Relaxed surfaces of AgInGeS4 (Pnma)

Miller indices refer to the conventional cell with roughly a = 12.9 Å, b = 7.8 Å, c = 6.2 Å. A slab's termination, or an adsorbate's site, needn't be the most stable one. Unless it was free, the lattice is the bulk crystal's, which may come from another functional.

A (010) slab (8 Ag, 8 Ge, 8 In and 32 S atoms), relaxed in r2SCAN with the first 22 atoms held:
56
Lattice="6.2697 0 0 0 12.9754 0 0 0 29.6591" pbc="T T F"
Ge 3.584 1.224 12.922
S 1.4 1.262 12.922
In 0.105 3.547 12.922
S 4.957 5.655 12.922
Ge 5.82 7.712 12.922
S 1.735 7.75 12.922
In 3.029 10.035 12.922
S 4.448 12.142 12.922
S 4.683 2.247 14.608
S 4.721 8.734 14.608
Ag 0 0 14.83
Ag 3.135 6.488 14.83
S 1.548 4.241 15.051
S 1.586 10.729 15.051
S 1.822 0.833 16.737
In 3.24 2.94 16.737
S 4.535 5.225 16.737
Ge 0.449 5.264 16.737
S 1.313 7.321 16.737
In 6.164 9.428 16.737
S 4.87 11.713 16.737
Ge 2.686 11.751 16.737
S 1.043 3.717 7.57
S 2.201 9.986 7.835
S 0.594 7.237 8.4
Ag 3.125 7.535 8.493
S 2.053 0.623 8.648
S 4.184 5.139 8.84
Ge 0.136 5.127 8.948
S 5.11 11.665 8.925
Ge 2.933 11.588 9.179
In 2.752 2.977 9.326
In 0.214 9.578 9.465
Ag 0.033 0.559 10.308
S 1.324 4.51 10.867
S 1.66 11.046 11.038
Ag 3.238 6.306 11.086
S 4.593 2.289 11.184
S 4.73 8.692 11.202
S 1.458 4.199 18.475
S 1.595 10.771 18.457
Ag 0.103 0.182 18.573
S 4.795 8.417 18.621
S 4.458 1.977 18.792
Ag 3.168 5.928 19.351
In 3.349 9.885 20.194
In 5.887 3.51 20.334
Ge 6.068 7.875 20.48
Ge 3.27 1.36 20.711
S 1.975 7.798 20.734
S 1.05 1.349 20.819
S 5.187 5.865 21.011
Ag 6.259 11.928 21.166
S 3.729 12.226 21.259
S 5.336 9.477 21.824
S 4.178 2.77 22.089

A (010) slab (8 Ag, 8 Ge, 8 In and 32 S atoms), relaxed in r2SCAN with the first 22 atoms held:
56
Lattice="6.2697 0 0 0 12.9754 0 0 0 29.4379" pbc="T T F"
Ge 3.584 1.224 12.922
S 1.4 1.262 12.922
In 0.105 3.547 12.922
S 4.957 5.655 12.922
Ge 5.82 7.712 12.922
S 1.735 7.75 12.922
In 3.029 10.035 12.922
S 4.448 12.142 12.922
S 4.683 2.247 14.608
S 4.721 8.734 14.608
Ag 0 0 14.83
Ag 3.135 6.488 14.83
S 1.548 4.241 15.051
S 1.586 10.729 15.051
S 1.822 0.833 16.737
In 3.24 2.94 16.737
S 4.535 5.225 16.737
Ge 0.449 5.264 16.737
S 1.313 7.321 16.737
In 6.164 9.428 16.737
S 4.87 11.713 16.737
Ge 2.686 11.751 16.737
S 0.787 3.38 7.675
S 2.348 9.867 7.675
S 2.296 0.569 8.361
S 0.839 7.057 8.361
S 4.145 5.161 8.848
S 5.26 11.649 8.848
Ge 0.073 5.043 8.946
Ge 3.062 11.531 8.946
Ag 6.102 1.285 9.038
Ag 3.303 7.772 9.038
In 2.824 2.94 9.306
In 0.311 9.427 9.306
S 1.289 4.399 10.82
S 1.846 10.886 10.82
S 4.59 2.224 11.094
S 4.814 8.712 11.094
Ag 3.042 6.114 11.365
Ag 0.093 12.602 11.365
S 1.555 4.209 18.397
S 1.58 10.697 18.397
S 4.674 1.897 18.561
S 4.731 8.385 18.561
Ag 3.002 5.883 19.614
Ag 0.132 12.37 19.614
In 6.079 3.307 20.213
In 3.326 9.795 20.213
Ge 3.521 1.216 20.471
Ge 5.883 7.704 20.471
S 1.339 1.308 20.738
S 1.795 7.796 20.738
S 5.181 5.599 20.841
S 4.224 12.087 20.841
S 4.485 2.467 21.97
S 4.92 8.955 21.97

A (121) slab (16 Ag, 16 Ge, 16 In and 64 S atoms), relaxed in r2SCAN with the first 48 atoms held:
112
Lattice="14.4107 0 0 -5.4555 13.6265 0 0 0 27.1433" pbc="T T F"
In 0.512 13.353 11.222
In 7.626 13.51 11.328
S 10.461 0.026 11.424
Ge 4.935 6.902 11.467
S 7.163 6.999 11.532
S 7.191 10.835 11.556
S 9.918 3.774 11.922
Ge -2.661 7.572 11.92
Ag 0 4.272 11.991
Ag 7.205 4.272 11.991
Ag -2.728 11.085 11.991
Ag 4.478 11.085 11.991
Ge 2.661 0.971 12.063
S 4.492 4.769 12.06
S 1.764 11.335 12.427
S 7.248 1.544 12.45
Ge 9.476 1.642 12.516
S 3.95 8.518 12.558
In 1.329 8.66 12.654
In 8.443 8.817 12.761
S -1.185 8.958 12.856
S 1.746 2.614 13.173
S -1.395 13.202 13.155
S 1.333 6.141 13.522
S 10.35 7.08 13.622
S 13.078 0.019 13.988
S 9.937 10.607 13.97
S -1.543 4.263 14.287
In 3.24 4.404 14.383
In 10.354 4.561 14.489
S 7.733 4.703 14.585
Ge 2.207 11.579 14.627
S 9.918 1.886 14.716
S 4.435 11.677 14.693
S 7.191 8.452 15.083
Ge 9.022 12.25 15.08
Ag 0 2.136 15.152
Ag 7.205 2.136 15.152
Ge -0.066 5.649 15.224
Ag -2.728 8.949 15.152
Ag 4.478 8.949 15.152
S 1.764 9.447 15.221
S 4.492 2.386 15.588
S 4.52 6.222 15.611
Ge 6.748 6.319 15.677
S 1.222 13.195 15.719
In -1.398 13.337 15.815
In 5.715 13.494 15.921
S 0.968 1.706 7.183
S 1.481 10.092 7.389
S -1.552 4.219 7.559
S -1.815 8.899 7.667
Ag -1.186 6.575 7.866
S 7.907 9.186 8.024
S 9.64 5.958 8.24
S 9.618 2.427 8.302
Ge 0.067 3.039 8.598
In 10.276 8.277 8.572
Ag 10.553 0.15 8.75
S 7.455 12.804 8.789
S 7.054 0.097 8.905
Ag 1.389 0.186 8.936
Ge 7.571 2.158 8.924
S 6.299 3.928 8.909
Ag 7.275 6.673 8.896
In 3.116 8.964 8.907
Ge -0.113 9.837 8.9
S 4.701 10.864 8.966
S 4.508 6.835 9.246
Ge 6.926 10.712 9.3
S 1.526 4.603 9.423
In 11.157 4.292 9.499
In 3.816 3.82 9.767
S -0.995 11.558 9.925
S 1.032 8.243 10.143
S 3.967 1.376 10.306
S 13.174 2.452 10.433
S -1.734 6.039 10.716
S 10.359 9.052 10.927
S -4.265 13.12 11.244
S 1.537 0.101 15.899
S 1.324 4.169 16.216
S -0.994 7.182 16.427
S -1.491 10.769 16.71
S 7.716 11.845 16.837
S 10.651 4.978 17
S 12.678 1.663 17.219
In 7.867 9.401 17.376
In 0.526 8.929 17.644
S 10.156 8.618 17.72
Ge 4.757 2.509 17.844
S 7.175 6.386 17.897
S 6.982 2.357 18.177
Ge 11.796 3.383 18.243
In 8.567 4.257 18.236
Ag 4.408 6.548 18.247
S 5.384 9.293 18.234
Ge 4.112 11.063 18.219
Ag -4.116 13.035 18.207
S 4.629 13.124 18.238
S 4.228 0.417 18.354
Ag 1.13 13.071 18.393
Ge -2.795 10.182 18.545
In 1.407 4.944 18.571
S 2.065 10.794 18.841
S 2.043 7.263 18.903
S 3.776 4.035 19.119
Ag -1.542 6.646 19.277
S -0.913 4.322 19.476
S -1.176 9.002 19.585
S 10.202 3.129 19.754
S -3.696 11.515 19.96

A (001) slab (8 Ag, 8 Ge, 8 In and 32 S atoms), relaxed in r2SCAN with the first 20 atoms held:
56
Lattice="7.6295 0 0 0 12.9754 0 0 0 27.274" pbc="T T F"
Ge 1.907 1.224 11.62
In 5.722 2.94 11.964
Ag 0 6.488 12.07
Ag 3.815 6.488 12.07
In 1.907 10.035 12.175
Ge 5.722 11.751 12.519
S 5.722 0.833 13.383
S 1.907 7.75 13.47
S 4.036 10.729 13.618
S 7.408 10.729 13.618
S 4.036 4.241 13.656
S 7.408 4.241 13.656
S 1.907 1.262 13.804
S 5.722 7.321 13.891
Ge 5.722 5.264 14.755
In 1.907 3.547 15.099
Ag 0 0 15.204
Ag 3.815 0 15.204
In 5.722 9.428 15.31
Ge 1.907 7.712 15.654
S 1.907 7.298 7.248
S 4.001 3.7 7.275
S 7.443 3.7 7.275
S 5.722 7.012 7.342
In 1.907 4.869 7.883
Ge 5.722 4.891 7.991
Ge 1.907 7.602 9.375
In 5.722 7.723 9.65
Ag 4.304 0.182 9.818
Ag 7.141 0.182 9.818
S 0.259 8.898 10.232
S 3.556 8.898 10.232
S 5.722 5.233 10.331
S 1.907 5.624 10.358
S 5.722 11.288 10.372
S 0.24 2.363 10.576
S 3.575 2.363 10.576
S 1.907 12.138 10.724
S 1.907 5.65 16.55
S 0.24 8.851 16.698
S 3.575 8.851 16.698
S 5.722 4.8 16.902
S 5.722 11.721 16.943
S 1.907 12.111 16.916
S 0.259 2.411 17.042
S 3.556 2.411 17.042
Ag 4.304 6.669 17.456
Ag 7.141 6.669 17.456
In 5.722 1.235 17.624
Ge 1.907 1.114 17.899
Ge 5.722 11.379 19.283
In 1.907 11.356 19.391
S 5.722 0.525 19.932
S 1.907 0.81 20.026
S 4.001 10.188 19.999
S 7.443 10.188 19.999
